Relaxed structures from a DFT study of Ge on Si's site next to interstitial Si in Si (Fd-3m)

They can include metastable forms, forms that only their symmetry keeps from distorting, and reference structures, such as a clean host or a free molecule. Many lattices were held, and may come from another functional. Learned potentials proposed many of the starting structures, and made any amorphous part.

A supercell with the defect (1 Ge and 216 Si atoms, charge -1, net moment 1 μB), relaxed in HSE06:
217
Lattice="16.3327 0 0 0 0 16.3327 0 -16.3327 0" pbc="T T T"
Si 0.675 -15.648 0.68
Si 6.123 -15.648 0.683
Si 11.558 -15.632 0.692
Si 3.402 -12.928 0.679
Si 8.841 -12.922 0.682
Si 14.293 -12.925 0.679
Si 0.691 -10.202 0.671
Si 6.124 -10.207 0.678
Si 11.567 -10.206 0.677
Si 3.409 -7.489 0.682
Si 8.838 -7.485 0.681
Si 14.264 -7.486 0.673
Si 0.698 -4.753 0.701
Si 6.122 -4.762 0.683
Si 11.516 -4.773 0.72
Si 3.401 -2.042 0.679
Si 8.841 -2.037 0.685
Si 14.229 -1.94 0.781
Si 4.759 -14.289 2.043
Si 10.199 -14.276 2.046
Si 15.653 -14.283 2.046
Si 2.041 -11.564 2.039
Si 7.482 -11.563 2.042
Si 12.932 -11.563 2.039
Si 4.766 -8.844 2.039
Si 10.207 -8.843 2.038
Si 15.658 -8.833 2.026
Si 7.484 -6.121 2.046
Si 12.93 -6.111 2.043
Si 4.762 -3.399 2.045
Si 15.632 -3.382 2.035
Si 2.036 -0.681 2.041
Si 7.483 -0.675 2.047
Si 2.074 -6.121 2.062
Si 10.183 -3.394 2.069
Si 12.902 -0.593 2.129
Si 3.398 -15.653 3.401
Si 8.847 -15.648 3.407
Si 14.297 -15.605 3.449
Si 0.684 -12.925 3.402
Si 6.123 -12.928 3.402
Si 11.57 -12.922 3.405
Si 3.404 -10.204 3.398
Si 8.846 -10.203 3.401
Si 14.299 -10.198 3.393
Si 0.689 -7.478 3.396
Si 6.124 -7.483 3.403
Si 11.569 -7.48 3.398
Si 3.42 -4.761 3.42
Si 8.833 -4.759 3.419
Si 14.294 -4.752 3.403
Si 0.675 -2.042 3.407
Si 6.122 -2.039 3.406
Si 11.558 -2.03 3.422
Si 2.04 -14.29 4.764
Si 7.483 -14.289 4.766
Si 12.927 -14.268 4.787
Si 4.761 -11.567 4.762
Si 10.206 -11.564 4.762
Si 15.654 -11.565 4.76
Si 2.041 -8.845 4.758
Si 7.484 -8.844 4.761
Si 12.933 -8.843 4.757
Si 4.773 -6.123 4.773
Si 10.207 -6.122 4.763
Si 15.654 -6.121 4.758
Si 2.043 -3.4 4.764
Si 7.48 -3.398 4.772
Si 12.929 -3.398 4.766
Si 4.759 -0.678 4.765
Si 10.199 -0.676 4.779
Si 15.654 -0.675 4.772
Si 0.685 -15.652 6.129
Si 6.123 -15.652 6.127
Si 11.57 -15.65 6.133
Si 3.402 -12.93 6.125
Si 8.848 -12.929 6.125
Si 14.297 -12.927 6.128
Si 0.685 -10.208 6.119
Si 6.124 -10.207 6.123
Si 11.572 -10.207 6.12
Si 3.403 -7.486 6.121
Si 8.845 -7.486 6.119
Si 14.294 -7.484 6.12
Si 0.683 -4.764 6.124
Si 6.134 -4.765 6.126
Si 11.569 -4.763 6.125
Si 3.402 -2.042 6.126
Si 8.84 -2.04 6.133
Si 14.293 -2.042 6.129
Si 4.761 -14.292 7.488
Si 10.206 -14.292 7.491
Si 15.654 -14.295 7.49
Si 2.041 -11.569 7.485
Si 7.484 -11.57 7.485
Si 12.929 -11.584 7.471
Si 15.655 -8.852 7.477
Si 4.761 -8.847 7.484
Si 10.204 -8.848 7.477
Si 2.045 -6.127 7.482
Si 7.487 -6.127 7.482
Si 12.93 -6.128 7.484
Si 4.776 -3.403 7.474
Si 10.205 -3.404 7.486
Si 15.654 -3.406 7.489
Si 2.042 -0.682 7.49
Si 7.482 -0.68 7.492
Si 12.932 -0.683 7.493
Si 0.685 -12.935 8.847
Si 6.124 -12.931 8.848
Si 11.572 -12.935 8.848
Si 3.4 -10.207 8.847
Si 8.85 -10.212 8.844
Si 14.298 -10.245 8.81
Si 0.678 -7.487 8.84
Si 6.128 -7.489 8.843
Si 11.564 -7.495 8.835
Si 3.428 -4.768 8.822
Si 8.842 -4.768 8.841
Si 14.296 -4.774 8.846
Si 6.124 -2.044 8.848
Si 11.566 -2.045 8.849
Si 3.405 -15.657 8.851
Si 8.846 -15.654 8.851
Si 14.299 -15.663 8.857
Si 0.69 -2.05 8.85
Si 12.917 -8.915 10.138
Si 2.042 -14.297 10.209
Si 7.484 -14.294 10.21
Si 12.933 -14.298 10.212
Si 4.761 -11.57 10.207
Si 10.204 -11.578 10.207
Si 15.655 -11.578 10.203
Si 7.488 -8.851 10.204
Si 2.038 -8.847 10.207
Si 4.767 -6.129 10.201
Si 10.197 -6.13 10.195
Si 15.639 -6.145 10.21
Si 2.085 -3.407 10.175
Si 7.486 -3.405 10.205
Si 12.926 -3.416 10.201
Si 4.767 -0.683 10.212
Si 10.207 -0.683 10.212
Si 15.657 -0.697 10.223
Si 14.245 -7.559 11.494
Si 0.719 -4.787 11.526
Si 11.537 -4.754 11.549
Si 0.688 -15.658 11.576
Si 6.124 -15.652 11.572
Si 11.569 -15.657 11.575
Si 3.403 -12.933 11.569
Si 8.845 -12.936 11.569
Si 14.294 -12.934 11.57
Si 0.677 -10.214 11.567
Si 6.127 -10.212 11.566
Si 11.565 -10.219 11.559
Si 3.408 -7.488 11.565
Si 8.845 -7.489 11.566
Si 6.123 -4.765 11.566
Si 14.265 -2.051 11.57
Si 3.408 -2.04 11.566
Si 8.838 -2.04 11.569
Si 12.824 -6.229 12.824
Si 15.73 -3.368 12.846
Si 4.773 -14.282 12.931
Si 10.207 -14.292 12.932
Si 15.654 -14.296 12.933
Si 2.045 -11.571 12.927
Si 7.486 -11.573 12.928
Si 12.93 -11.57 12.926
Si 4.767 -8.852 12.925
Si 10.197 -8.86 12.925
Si 15.637 -8.843 12.908
Si 2.059 -6.126 12.926
Si 7.483 -6.128 12.927
Si 4.763 -3.401 12.928
Si 10.19 -3.402 12.93
Si 2.073 -0.66 12.933
Si 7.485 -0.676 12.934
Si 12.931 -0.68 12.944
Si 14.954 -5.638 13.419
Si 14.294 -15.652 14.302
Si 3.419 -15.635 14.293
Si 8.834 -15.637 14.296
Si 0.683 -12.93 14.291
Si 6.133 -12.93 14.291
Si 11.569 -12.929 14.291
Si 3.427 -10.231 14.286
Si 8.841 -10.215 14.287
Si 14.296 -10.208 14.281
Si 0.717 -7.525 14.266
Si 6.123 -7.488 14.289
Si 11.538 -7.506 14.301
Si 3.412 -4.764 14.291
Si 8.836 -4.763 14.291
Si 0.697 -2.023 14.3
Si 6.122 -2.039 14.293
Si 11.516 -2.003 14.282
Ge 14.926 -3.868 15.188
Si 15.655 -11.564 15.648
Si 2.084 -8.876 15.646
Si 12.927 -8.853 15.639
Si 7.485 -8.85 15.649
Si 2.043 -14.29 15.654
Si 7.481 -14.284 15.656
Si 12.929 -14.288 15.656
Si 4.776 -11.58 15.651
Si 10.205 -11.569 15.651
Si 15.73 -6.209 15.691
Si 4.764 -6.127 15.653
Si 10.19 -6.124 15.652
Si 2.049 -3.404 15.65
Si 7.482 -3.399 15.656
Si 4.762 -0.676 15.656
Si 10.184 -0.654 15.661
Si 15.633 -0.687 15.672
Si 12.755 -3.248 15.807
